Relaxed crystal structures

K4SiO4 (C2/c), relaxed in r2SCAN:
{"group": "C2/c", "cell": {"a": 6.475, "b": 11.519, "c": 8.857, "beta": 106.37}, "sites": [["K", "8f", 0.1274, 0.1124, 0.4477], ["K", "8f", 0.2133, 0.3622, 0.1362], ["Si", "4e", 0, 0.6314, 0.25], ["O", "8f", 0.0577, 0.2818, 0.6187], ["O", "8f", 0.2112, 0.4503, 0.8336]]}

Na4SiO4 (C2/c), relaxed in r2SCAN:
{"group": "C2/c", "cell": {"a": 5.85, "b": 10.519, "c": 7.835, "beta": 107.03}, "sites": [["Na", "8f", 0.1318, 0.1154, 0.4471], ["Na", "8f", 0.2395, 0.3589, 0.1432], ["Si", "4e", 0, 0.6219, 0.25], ["O", "8f", 0.045, 0.2823, 0.5971], ["O", "8f", 0.2405, 0.4659, 0.8297]]}

Na4SiO4 (I41/a), relaxed in r2SCAN:
{"group": "I4_1/a", "origin": 1, "cell": {"a": 10.789, "c": 5.142}, "sites": [["Na", "16f", 0.0181, 0.3244, 0.8674], ["Si", "4a", 0, 0, 0], ["O", "16f", 0.1217, 0.0029, 0.1909]]}

Na4CO4 (C2/c), relaxed in r2SCAN:
{"group": "C2/c", "cell": {"a": 5.551, "b": 9.918, "c": 7.687, "beta": 106.85}, "sites": [["Na", "8f", 0.1292, 0.1135, 0.4486], ["Na", "8f", 0.2138, 0.3612, 0.1353], ["C", "4e", 0, 0.6329, 0.25], ["O", "8f", 0.0595, 0.2822, 0.621], ["O", "8f", 0.211, 0.4502, 0.8333]]}

K4CO4 (C2/c), relaxed in r2SCAN:
{"group": "C2/c", "cell": {"a": 6.174, "b": 10.842, "c": 8.625, "beta": 103.96}, "sites": [["K", "8f", 0.1342, 0.1052, 0.4486], ["K", "8f", 0.1879, 0.3563, 0.1321], ["C", "4e", 0, 0.6457, 0.25], ["O", "8f", 0.0604, 0.2764, 0.6343], ["O", "8f", 0.1858, 0.4294, 0.8242]]}

K4SiO4 (P-421c), relaxed in r2SCAN:
{"group": "P-42_1c", "cell": {"a": 7.091, "c": 6.144}, "sites": [["K", "8e", 0.4144, 0.2062, 0.958], ["Si", "2a", 0, 0, 0], ["O", "8e", 0.0616, 0.183, 0.1521]]}

K4SiO4 (P42/nmc), relaxed in r2SCAN:
{"group": "P4_2/nmc", "origin": 2, "cell": {"a": 7.201, "c": 5.805}, "sites": [["K", "8g", 0.25, 0.034, 0.632], ["Si", "2a", 0.75, 0.25, 0.75], ["O", "8g", 0.25, 0.5625, 0.0852]]}

Rb4SiO4 (P42/nmc), relaxed in r2SCAN:
{"group": "P4_2/nmc", "origin": 2, "cell": {"a": 7.615, "c": 5.981}, "sites": [["Rb", "8g", 0.25, 0.0345, 0.6283], ["Si", "2a", 0.75, 0.25, 0.75], ["O", "8g", 0.25, 0.5718, 0.0905]]}
